Relaxed structures: amorphous Al45Si35Ti13Ba7 oxide

A learned potential made each cell by melting and quenching, and DFT then relaxed it at 0 K.

A cell of the glass, with its volume free (Al16Ba3O63Si13Ti5), relaxed in r2SCAN+rVV10:
100
Lattice="10.8083 0 0 0 10.8083 0 0 0 10.8083" pbc="T T T"
O 4.644 3.843 0.011
O 10.8 0.487 0.143
O 5.286 1.027 0.054
Si 6.285 3.929 0.061
O 7.332 5.142 0.087
Al 8.93 5.879 0.092
Ba 0.771 8.385 0.142
O 8.116 1.138 0.224
O 4.345 9.151 0.152
Si 5.093 7.742 0.359
O 8.977 9.507 0.51
Si 6.657 1.346 0.899
O 2.565 1.937 0.856
O 6.641 8.01 0.973
O 1.531 4.285 1.12
Al 1.252 0.869 1.274
O 6.651 2.916 1.29
O 9.825 6.666 1.423
O 4.233 6.93 1.525
O 2.23 10.215 1.491
O 6.683 0.436 2.247
Si 1.192 4.387 2.676
O 10.37 4.404 2.691
Si 9.526 5.796 2.74
O 0.441 1.166 2.82
O 7.972 5.525 2.778
O 4.181 4.431 2.884
O 1.75 5.893 3.118
Ti 3.82 6.184 3.122
O 0.798 8.816 3.139
Ti 2.524 9.62 3.133
O 4.535 1.757 3.212
Si 5.541 0.483 3.436
O 4.86 9.802 3.403
O 1.898 3.26 3.579
Si 4.623 3.246 3.886
O 5.602 6.596 3.856
O 3.069 7.903 3.891
Ba 9.168 10.517 3.918
Al 1.032 7.311 3.997
Al 6.893 5.336 4.101
O 10.16 6.523 4.107
O 6.256 3.608 4.153
Al 5.566 8.347 4.245
O 2.428 0.152 4.305
Ti 1.375 1.633 4.317
O 6.417 0.816 4.741
O 7.255 8.56 4.713
O 3.46 5.903 5.231
Al 6.935 2.392 5.326
O 10.568 3.848 5.253
O 8.605 2.081 5.39
O 4.07 3.327 5.395
O 7.993 5.259 5.434
O 0.047 1.196 5.484
Al 9.733 5.363 5.472
O 1.276 7.707 5.72
Al 3.123 7.585 5.815
O 4.679 8.559 5.775
Si 10.017 2.525 6.013
Si 7.648 8.508 6.307
O 4.21 0.51 6.427
O 9.263 8.647 6.395
Ti 3.737 4.726 6.617
Al 5.155 9.977 6.782
O 7.049 9.981 6.828
O 1.988 2.241 6.909
O 6.596 2.976 6.899
Al 10.686 7.736 6.926
O 10.118 6.096 6.963
O 6.809 7.499 7.251
O 5.109 5.487 7.419
O 1.972 4.943 7.471
Al 3.328 1.401 7.555
O 10.197 2.925 7.575
O 3.306 7.247 7.571
Al 1.096 3.383 7.836
Ba 7.832 5.221 8.033
Al 5.084 7.356 8.088
Si 5.916 2.459 8.234
O 4.313 2.805 8.251
O 4.839 9.242 8.321
Al 1.904 6.53 8.358
O 0.763 7.879 8.399
Al 7.492 10.567 8.441
O 6.146 0.871 8.458
O 9.132 0.018 8.917
O 3.371 0.708 9.247
O 6.695 3.225 9.429
O 1.596 3.36 9.559
O 5.25 6.921 9.79
O 6.926 9.555 9.754
Al 4.756 10.363 9.753
O 1.781 6.012 10.025
O 8.551 7.331 9.962
O 10.215 4.848 10.247
Ti 3.579 2.369 10.346
Si 1.018 4.635 10.446
Si 9.297 0.153 10.52
Si 7.755 8.536 10.706

A cell of the glass, with its volume free (Al18Ba2O65Si13Ti5), relaxed in r2SCAN+rVV10:
103
Lattice="11.0505 0 0 0 11.0505 0 0 0 11.0505" pbc="T T T"
O 8.433 0.456 0.035
O 1.844 5.334 0.008
Al 8.205 8.14 0.059
O 5.768 5.071 0.152
O 8.676 4.169 0.407
O 6.641 7.521 0.383
O 4.088 6.951 0.618
Si 3.289 2.354 0.885
Ti 3.043 8.408 0.922
Si 9.272 5.54 0.971
O 4.196 1.066 1.067
Al 5.187 10.758 1.092
O 1.724 2.035 1.196
Si 1.248 6.016 1.337
O 1.425 7.635 1.304
O 6.428 3.132 1.5
O 10.789 5.46 1.454
O 8.723 9.112 1.466
Al 5.119 4.388 1.734
Al 8.247 10.907 1.662
O 3.702 3.51 1.941
O 4.372 9.356 1.903
O 8.431 6.087 2.237
O 6.554 10.752 2.313
O 8.715 1.467 2.487
O 2.025 5.546 2.656
Al 7.425 2.573 2.813
Al 1.451 1.779 2.91
O 0.12 0.712 2.986
O 5.462 5.437 3.101
Al 5.468 8.671 3.092
O 6.978 7.77 3.21
Ti 8.749 8.426 3.299
Al 7.194 5.76 3.439
O 10.37 7.63 3.502
O 2.724 0.754 3.603
O 8.639 10.344 3.687
Al 9.733 0.78 3.833
O 1.325 3.259 3.932
O 7.593 3.988 3.89
Si 1.777 4.803 4.049
O 4.306 7.676 4.072
O 6.7 1.677 4.188
Al 6.867 10.958 4.185
O 5.577 9.771 4.502
O 3.176 5.084 4.884
Ti 4.673 6.04 4.851
O 0.665 5.593 4.964
Si 2.512 0.455 5.127
O 6.783 6.062 5.19
Ti 10.6 7.067 5.223
O 8.669 8.021 5.245
Al 6.816 3.11 5.274
O 9.598 1.423 5.453
Al 4.512 8.846 5.597
O 3.053 9.907 5.588
O 1.034 0.031 5.734
O 5.146 3.418 5.666
O 0.723 8.365 5.832
O 2.947 1.771 5.97
O 9.321 5.813 5.99
O 7.399 10.884 5.953
Si 7.995 6.768 6.103
O 4.593 7.209 6.421
Si 1.496 9.643 6.388
O 5.17 0.881 6.638
Si 4.374 2.301 6.555
O 7.577 2.849 6.808
Ba 0.214 3.473 6.792
Ti 8.858 0.791 6.995
Si 6.232 10.837 7.102
O 5.46 9.389 7.209
O 7.278 7.207 7.447
O 9.77 10.463 7.562
Al 5.652 7.633 7.795
O 1.911 9.668 7.894
O 4.143 2.829 8.027
O 9.919 7.522 8.077
O 7.181 0.257 8.321
O 9.352 2.13 8.319
Si 8.097 3.249 8.316
O 8.61 4.761 8.445
O 2.611 4.746 8.64
O 1.532 2.34 8.716
Al 9.787 9.112 8.721
Si 2.879 3.156 8.986
Al 9.651 6.068 8.962
O 0.106 5.203 9.062
O 1.834 7.24 9.242
O 5.188 6.944 9.267
Al 1.566 8.928 9.421
O 7.031 2.951 9.484
Si 1.596 5.695 9.482
O 8.269 9.155 9.677
O 11.047 9.537 9.85
Al 7.377 10.701 9.964
Ba 11.003 1.121 10.44
O 3.491 2.968 10.46
O 2.752 9.459 10.631
O 9.181 6.641 10.738
O 5.89 10.305 10.665
Si 5.442 6.679 10.81
Al 7.046 3.752 10.991

A cell of the glass, with its volume free (Al16Ba3O63Si13Ti5), relaxed in r2SCAN+rVV10:
100
Lattice="11.165 0 0 0 11.165 0 0 0 11.165" pbc="T T T"
O 5.649 7.213 0.174
O 7.059 9.443 0.641
O 8.9 6.422 0.672
Al 1.55 7.614 0.81
O 11.005 8.069 0.838
O 10.419 2.081 0.933
O 6.648 4.972 1.069
Ti 1.069 1.763 1.233
Al 8.525 4.705 1.154
Al 3.807 9.903 1.264
O 1.866 3.3 1.448
O 3.907 0.474 1.525
O 5.436 2.569 1.575
O 2.239 9.134 1.558
Ti 10.344 6.612 1.748
O 1.176 6.183 1.855
O 10.117 4.751 2.032
O 4.947 9.147 2.336
Al 7.075 9.869 2.348
O 6.387 0.315 2.434
Si 5.029 1.235 2.43
Al 6.322 3.808 2.382
O 8.057 3.605 2.549
O 1 0.6 2.583
Al 1.554 4.567 2.64
O 8.828 9.701 2.613
Al 1.481 10.115 2.875
O 4.954 6.74 3.33
Al 9.83 3.594 3.464
O 3.08 4.823 3.452
O 9.744 7.283 3.469
O 0.169 9.359 3.644
O 0.461 3.692 3.745
Si 5.151 8.283 3.67
Si 9.793 8.984 3.691
O 4.722 1.748 3.921
O 5.685 4.486 3.941
O 6.676 8.895 3.927
O 2.837 10.554 3.874
O 9.696 1.898 4.214
Si 4.318 5.481 4.16
O 9.123 4.633 4.767
O 4.165 8.566 4.913
Al 9.293 6.397 4.995
O 7.503 0.214 5.1
Al 5.901 1.3 5.114
Ba 1.089 1.597 5.096
O 7.299 2.584 5.079
Ti 7.195 4.68 5.212
O 9.179 9.106 5.18
Si 3.584 10.061 5.195
Si 8.556 1.53 5.276
O 7.539 6.46 5.287
Al 7.541 9.59 5.325
O 4.969 10.891 5.542
O 4.014 5.879 5.69
O 10.367 6.662 6.29
O 2.54 10.188 6.375
O 9.218 1.345 6.754
O 5.65 1.653 6.837
O 6.388 4.484 6.758
O 6.698 9.306 6.806
Si 3.995 6.36 7.265
Ti 5.722 10.908 7.415
O 5.353 7.1 7.641
Al 6.097 3.088 7.739
O 2.653 7.201 7.724
Si 9.964 6.718 7.835
O 1.799 1.076 7.949
Al 6.856 7.906 7.92
Al 2.559 10.626 8.044
O 3.868 4.943 8.055
O 8.612 7.637 8.079
Al 8.46 1.381 8.329
O 7.111 0.273 8.444
O 4.303 10.837 8.446
O 7.733 2.989 8.462
O 9.59 5.273 8.454
O 0.05 7.406 8.673
Si 1.658 7.8 8.9
O 1.691 9.421 8.911
O 5.084 2.976 9.16
Al 8.29 4.503 9.233
Ti 1.431 2.091 9.379
Si 3.967 4.131 9.434
O 6.649 8.762 9.431
O 10.882 2.745 9.488
O 2.537 3.464 9.707
O 6.927 5.479 9.691
O 9.009 1.105 10.003
O 2.086 7.274 10.374
Ba 9.295 9.01 10.355
Ba 5.867 0.926 10.647
Si 9.805 2.375 10.652
O 4.476 5.01 10.694
O 1.583 0.999 10.789
O 8.807 3.709 10.807
Si 5.928 5.685 10.938
Si 5.932 8.722 10.856
O 4.588 9.62 10.909

A cell of the glass, with its volume free (Al16Ba3O61Si13Ti4), relaxed in r2SCAN+rVV10:
97
Lattice="10.7538 0 0 0 10.7538 0 0 0 10.7538" pbc="T T T"
O 3.074 3.916 0.075
O 4.918 9.354 0.137
O 9.254 5.201 0.342
O 5.767 5.326 0.342
O 0.977 5.441 0.538
O 7.539 9.743 0.463
Al 7.493 4.869 0.612
O 2.872 0.616 0.798
Ba 2.33 8.626 0.786
O 10.495 9.12 0.794
O 10.599 3.047 0.951
Si 2.451 5.041 1.079
Si 6.154 9.384 1.185
Si 10.493 4.627 1.278
O 3.492 6.287 1.27
O 7.389 3.405 1.659
Al 5.17 6.15 1.943
O 6.036 7.87 1.898
O 8.83 7.525 2.033
Si 10.176 8.353 2.2
O 5.811 10.531 2.282
Si 2.663 0.716 2.448
O 4.967 4.203 2.452
O 2.18 4.375 2.527
O 7.002 5.679 2.456
O 0.711 7.377 2.487
O 1.121 0.995 2.844
O 10.315 4.927 2.846
Si 6.572 4.089 2.871
O 3.661 1.829 3.02
Al 7.45 7.449 3.019
Al 3.525 3.494 3.229
O 2.987 10.04 3.172
O 9.986 9.505 3.314
Si 6.291 10.551 3.824
Al 0.124 0.085 3.917
Ti 0.664 6.013 3.886
O 4.971 6.376 3.926
O 7.289 9.21 3.894
O 6.942 1.2 4.29
O 2.375 6.634 4.37
O 6.597 3.925 4.473
O 7.762 6.959 4.728
O 10.356 7.256 4.712
O 3.505 4.214 4.785
Si 3.676 5.818 4.791
O 5.024 10.257 4.838
O 9.9 1.018 4.955
Al 3.108 10.18 4.968
O 1.146 9.656 5.076
Al 6.512 2.473 5.484
Ti 6.259 6.291 5.62
Si 0.226 8.418 5.591
Al 7.821 8.65 5.564
O 0.598 5.135 5.749
O 2.789 0.993 5.82
Al 8.521 0.824 5.987
O 4.263 5.986 6.328
O 6.215 8.021 6.279
O 7.345 10.234 6.256
O 9.603 8.931 6.402
O 3.535 9.188 6.418
O 7.865 2.342 6.55
Al 5.455 9.632 6.468
O 5.207 1.946 6.556
Ba 0.4 2.561 6.729
O 1.097 7.584 6.777
Si 3.653 1.745 6.975
O 6.87 5.413 6.981
Si 0.722 5.936 7.163
O 2.993 3.188 7.308
O 9.493 0.572 7.514
Al 3.514 4.836 7.529
Al 2.282 8.82 7.605
Si 10.019 9.856 7.865
O 2.02 5.553 8.008
O 0.877 9.806 7.972
O 10.148 5.781 8.083
O 5.537 10.009 8.177
O 3.434 0.947 8.432
Al 6.338 5.664 8.633
O 4.799 4.789 8.722
Ba 7.11 1.387 8.921
O 3.189 8.283 8.986
O 6.113 7.308 9.088
O 9.206 9.219 9.066
O 9.827 3.15 9.18
Ti 4.978 8.658 9.199
Al 9.33 4.816 9.266
O 7.567 4.72 9.482
O 1.275 1.938 9.759
Ti 3.113 1.72 10.071
O 4.907 2.361 10.167
Si 10.52 2.179 10.319
Al 4.749 4.084 10.346
O 9.589 0.872 10.491
Al 9.204 9.908 10.676

A cell of the glass, with its volume free (Al18Ba2O65Si13Ti5), relaxed in r2SCAN+rVV10:
103
Lattice="10.9745 0 0 0 10.9745 0 0 0 10.9745" pbc="T T T"
Ti 7.226 8.639 0.066
O 10.95 3.692 0.322
O 2.543 9.592 0.296
O 8.631 1.268 0.371
Ti 7.23 2.55 0.413
O 10.517 10.333 0.548
O 5.292 3.65 0.659
O 5.833 9.647 0.73
O 4.01 1.025 0.891
O 9.203 5.197 1.042
O 7.051 7.168 0.992
O 1.355 1.166 1.196
Al 4.151 4.922 1.181
O 2.665 6.909 1.248
Al 1.232 10.199 1.234
Al 9.832 8.771 1.359
Si 10.474 4.438 1.73
O 0.593 8.405 1.725
O 8.274 9.696 1.741
Al 8.211 6.324 1.99
Al 2.841 1.093 2.22
O 7.546 2.87 2.215
O 3.024 4.102 2.225
O 0.489 5.604 2.196
O 5.061 5.997 2.213
Si 1.363 6.981 2.218
O 9.331 7.556 2.642
Ba 4.463 8.536 2.69
O 2.213 10.457 2.718
O 10.074 3.305 2.81
O 8.749 0.835 3.244
Si 7.884 10.432 3.161
Si 8.701 2.484 3.287
O 7.458 5.462 3.29
O 3.461 1.946 3.548
Si 5.863 5.365 3.475
Si 3.555 3.543 3.681
O 1.88 7.074 3.743
O 5.179 3.947 3.841
O 6.386 10.392 3.827
Al 9.719 8.33 4.204
O 0.278 9.122 4.339
O 8.439 9.457 4.411
Al 1.64 10.218 4.384
O 5.561 6.43 4.708
O 3.126 9.257 4.82
O 8.542 2.852 4.861
O 2.771 4.17 4.928
O 1.543 0.715 5.194
O 10.074 7.053 5.294
Ti 0.931 7.266 5.354
Al 6.986 9.853 5.57
O 1.06 5.734 6.192
Al 8.131 1.974 6.306
Si 5.173 6.198 6.264
O 7.628 0.328 6.357
Al 2.709 5.102 6.397
O 5.544 9.042 6.435
O 3.673 6.829 6.474
Ti 3.553 8.974 6.488
Al 2.417 1.11 6.599
O 4.01 1.957 6.636
O 4.702 4.665 6.605
Ba 9.155 5.244 6.738
O 1.543 8.414 6.784
O 8.008 9.003 6.969
O 6.952 2.978 7.092
O 10.549 10.213 7.065
O 3.096 10.505 7.137
O 6.421 6.563 7.207
Ti 5.18 3.039 7.314
O 9.485 1.585 7.415
Al 8.89 10.51 7.511
O 1.274 1.901 7.697
Al 6.638 8.233 7.687
Si 0.513 9.185 7.813
O 2.438 4.61 8.074
Si 10.778 2.129 8.234
O 10.509 8.022 8.402
O 10.412 3.635 8.684
O 1.376 9.873 9.009
O 4.563 3.302 9.109
O 9.362 5.907 9.317
O 3.161 7.968 9.342
O 8.876 10.545 9.317
Si 3.136 4.097 9.363
O 6.641 8.403 9.394
O 4.11 10.495 9.472
Si 10.244 7.181 9.746
Si 2.837 9.532 9.686
O 10.826 1.362 9.814
Al 9.563 4.358 10.115
O 7.991 3.605 10.23
O 2.558 2.872 10.325
O 5.982 1.389 10.443
O 0.689 6.71 10.357
Si 9.621 0.343 10.505
O 3.388 5.308 10.46
Al 2.418 6.854 10.462
Al 4.485 2.382 10.77
O 9.326 8.046 10.816
Al 0.999 2.289 10.928
Al 5.039 10.907 10.866

A cell of the glass, with its volume free (Al16Ba3O63Si13Ti5), relaxed in r2SCAN+rVV10:
100
Lattice="11.0136 0 0 0 11.0136 0 0 0 11.0136" pbc="T T T"
O 4.968 3.379 0.138
Ba 0.397 4.898 0.265
O 3.326 8.345 0.618
Si 3.83 6.777 0.783
O 2.833 0.132 0.937
O 2.063 2.879 0.867
O 9.371 8.314 1.028
Al 6.16 2.834 1.333
Al 6.924 6.051 1.34
O 5.296 6.574 1.299
O 0.048 0.777 1.433
O 7.283 10.913 1.539
Ti 9.285 0.593 1.745
Al 1.67 1.407 1.689
O 2.833 5.895 1.671
O 7.066 4.31 1.82
Al 3.379 9.687 1.813
O 4.985 9.973 2.29
O 5.512 1.665 2.389
O 8.701 2.141 2.445
Si 6.028 0.141 2.536
O 9.818 4.884 2.661
O 7.603 7.009 2.665
Ti 8.925 8.264 2.708
Al 8.433 3.815 2.92
O 9.221 10.218 3.109
O 2.544 9.445 3.31
O 1.849 1.562 3.375
Al 2.823 5.842 3.433
O 10.434 7.405 3.433
O 1.168 5.487 3.684
Si 10.635 5.762 3.73
O 3.741 7.227 4.066
O 6.383 10.989 4.16
O 7.834 4.212 4.499
Si 3.244 8.678 4.544
O 3.558 4.744 4.597
O 3.928 0.959 4.813
Si 2.355 1.302 4.825
O 8.498 8.417 4.879
Al 9.091 10.133 4.866
Ba 6.488 6.544 5.131
O 10.263 2.906 5.235
Si 5.116 10.956 5.178
O 10.088 5.943 5.282
O 4.525 9.447 5.257
O 10.731 9.416 5.261
Al 10.078 7.736 5.364
O 1.591 0.173 5.677
O 2.122 8.562 5.733
O 1.96 2.588 5.81
Al 8.613 3.393 5.829
O 8.703 0.234 6.054
Si 1.077 9.753 6.081
Ti 3.122 4.281 6.211
Si 0.412 3.095 6.338
O 4.56 3.157 6.362
O 5.704 0.603 6.591
O 7.256 2.558 6.591
O 1.042 4.64 6.564
Si 5.742 2.283 7.014
O 9.19 4.418 7.133
O 10.67 7.426 7.103
Al 7.428 0.029 7.161
Al 10.578 5.588 7.168
O 6.912 9.349 7.177
O 3.722 5.632 7.417
O 0.704 9.733 7.645
O 10.928 2.569 7.769
O 7.209 6.71 8.115
Si 0.282 8.313 8.389
O 5.49 2.305 8.574
Ti 6.48 8.418 8.608
O 7.585 0.529 8.807
Al 9.7 3.775 8.824
O 4.73 8.286 8.764
O 10.563 5.362 8.92
Si 3.938 5.347 8.998
O 1.596 7.673 9.031
O 7.774 4.116 9.259
O 5.554 5.023 9.251
Si 7.144 5.62 9.307
O 10.132 8.739 9.382
O 2.94 4.198 9.455
Ba 0.226 0.838 9.594
Al 3.145 8.319 9.602
O 2.816 10.023 9.591
O 3.069 1.543 9.771
Al 6.266 3.193 9.786
O 7.303 9.169 10.086
O 3.628 6.513 10.152
O 10.135 2.978 10.298
Si 3.578 0.166 10.374
O 5.182 0 10.533
Ti 7.059 0.251 10.49
Al 8.998 9.158 10.579
Al 3.294 3.01 10.67
O 7.499 6.276 10.723
O 9.067 10.904 10.941
O 7.057 2.088 10.976
